Relaxed crystal structures

ScPd6Cu (Fm-3m), relaxed in r2SCAN:
{"group": "Fm-3m", "cell": {"a": 7.825}, "sites": [["Sc", "4a", 0, 0, 0], ["Pd", "24d", 0, 0.25, 0.25], ["Cu", "4b", 0.5, 0.5, 0.5]]}

ScPd6Be (P4/mmm), relaxed in r2SCAN:
{"group": "P4/mmm", "cell": {"a": 3.903, "c": 7.693}, "sites": [["Sc", "1a", 0, 0, 0], ["Be", "1b", 0, 0, 0.5], ["Pd", "1c", 0.5, 0.5, 0], ["Pd", "1d", 0.5, 0.5, 0.5], ["Pd", "4i", 0, 0.5, 0.2645]]}

Pd6CuPb (P4/mmm), relaxed in r2SCAN:
{"group": "P4/mmm", "cell": {"a": 4.067, "c": 7.502}, "sites": [["Pb", "1a", 0, 0, 0], ["Cu", "1b", 0, 0, 0.5], ["Pd", "1c", 0.5, 0.5, 0], ["Pd", "1d", 0.5, 0.5, 0.5], ["Pd", "4i", 0, 0.5, 0.2648]]}

Pd6TlAl (P4/mmm), relaxed in r2SCAN:
{"group": "P4/mmm", "cell": {"a": 3.965, "c": 7.918}, "sites": [["Tl", "1a", 0, 0, 0], ["Al", "1b", 0, 0, 0.5], ["Pd", "1c", 0.5, 0.5, 0], ["Pd", "1d", 0.5, 0.5, 0.5], ["Pd", "4i", 0, 0.5, 0.2673]]}

Pd6TlAl (P4/mmm), relaxed in r2SCAN:
{"group": "P4/mmm", "cell": {"a": 4.105, "c": 7.379}, "sites": [["Tl", "1a", 0, 0, 0], ["Al", "1d", 0.5, 0.5, 0.5], ["Pd", "1c", 0.5, 0.5, 0], ["Pd", "1b", 0, 0, 0.5], ["Pd", "4i", 0, 0.5, 0.2668]]}

NiPd6Tl (P4/mmm), relaxed in r2SCAN:
{"group": "P4/mmm", "cell": {"a": 3.986, "c": 7.7}, "sites": [["Tl", "1a", 0, 0, 0], ["Ni", "1d", 0.5, 0.5, 0.5], ["Pd", "1c", 0.5, 0.5, 0], ["Pd", "1b", 0, 0, 0.5], ["Pd", "4i", 0, 0.5, 0.2658]]}

Pd6BePb (P4/mmm), relaxed in r2SCAN:
{"group": "P4/mmm", "cell": {"a": 4.106, "c": 7.213}, "sites": [["Pd", "1a", 0, 0, 0], ["Pd", "1d", 0.5, 0.5, 0.5], ["Pd", "4i", 0, 0.5, 0.274], ["Be", "1b", 0, 0, 0.5], ["Pb", "1c", 0.5, 0.5, 0]]}

Pd6HgAl (P4/mmm), relaxed in r2SCAN:
{"group": "P4/mmm", "cell": {"a": 4.061, "c": 14.901}, "sites": [["Hg", "1a", 0, 0, 0], ["Hg", "1c", 0.5, 0.5, 0], ["Pd", "4i", 0, 0.5, 0.1387], ["Al", "2g", 0, 0, 0.2575], ["Pd", "2h", 0.5, 0.5, 0.2574], ["Pd", "4i", 0, 0.5, 0.374], ["Pd", "1b", 0, 0, 0.5], ["Pd", "1d", 0.5, 0.5, 0.5]]}

Pd6HgAl (P4/mmm), relaxed in r2SCAN:
{"group": "P4/mmm", "cell": {"a": 4.079, "c": 7.386}, "sites": [["Hg", "1a", 0, 0, 0], ["Al", "1d", 0.5, 0.5, 0.5], ["Pd", "1c", 0.5, 0.5, 0], ["Pd", "1b", 0, 0, 0.5], ["Pd", "4i", 0, 0.5, 0.2664]]}

Pd6CuAl (P4/mmm), relaxed in r2SCAN:
{"group": "P4/mmm", "cell": {"a": 3.879, "c": 7.628}, "sites": [["Cu", "1a", 0, 0, 0], ["Al", "1d", 0.5, 0.5, 0.5], ["Pd", "1c", 0.5, 0.5, 0], ["Pd", "1b", 0, 0, 0.5], ["Pd", "4i", 0, 0.5, 0.2514]]}

CaPd6Al (P4/mmm), relaxed in r2SCAN:
{"group": "P4/mmm", "cell": {"a": 4.145, "c": 7.429}, "sites": [["Ca", "1a", 0, 0, 0], ["Al", "1d", 0.5, 0.5, 0.5], ["Pd", "1c", 0.5, 0.5, 0], ["Pd", "1b", 0, 0, 0.5], ["Pd", "4i", 0, 0.5, 0.2745]]}

LaPd6Al (I4/mmm), relaxed in r2SCAN:
{"group": "I4/mmm", "cell": {"a": 4.145, "c": 30.846}, "sites": [["Pd", "4c", 0, 0.5, 0], ["La", "4e", 0, 0, 0.069], ["Pd", "4e", 0, 0, 0.4302], ["Pd", "8g", 0, 0.5, 0.1392], ["Al", "4e", 0, 0, 0.1944], ["Pd", "4e", 0, 0, 0.3055], ["Pd", "4d", 0, 0.5, 0.25]]}

Pd6CdAl (P4/mmm), relaxed in r2SCAN:
{"group": "P4/mmm", "cell": {"a": 4.067, "c": 7.372}, "sites": [["Cd", "1a", 0, 0, 0], ["Al", "1d", 0.5, 0.5, 0.5], ["Pd", "1c", 0.5, 0.5, 0], ["Pd", "1b", 0, 0, 0.5], ["Pd", "4i", 0, 0.5, 0.2641]]}
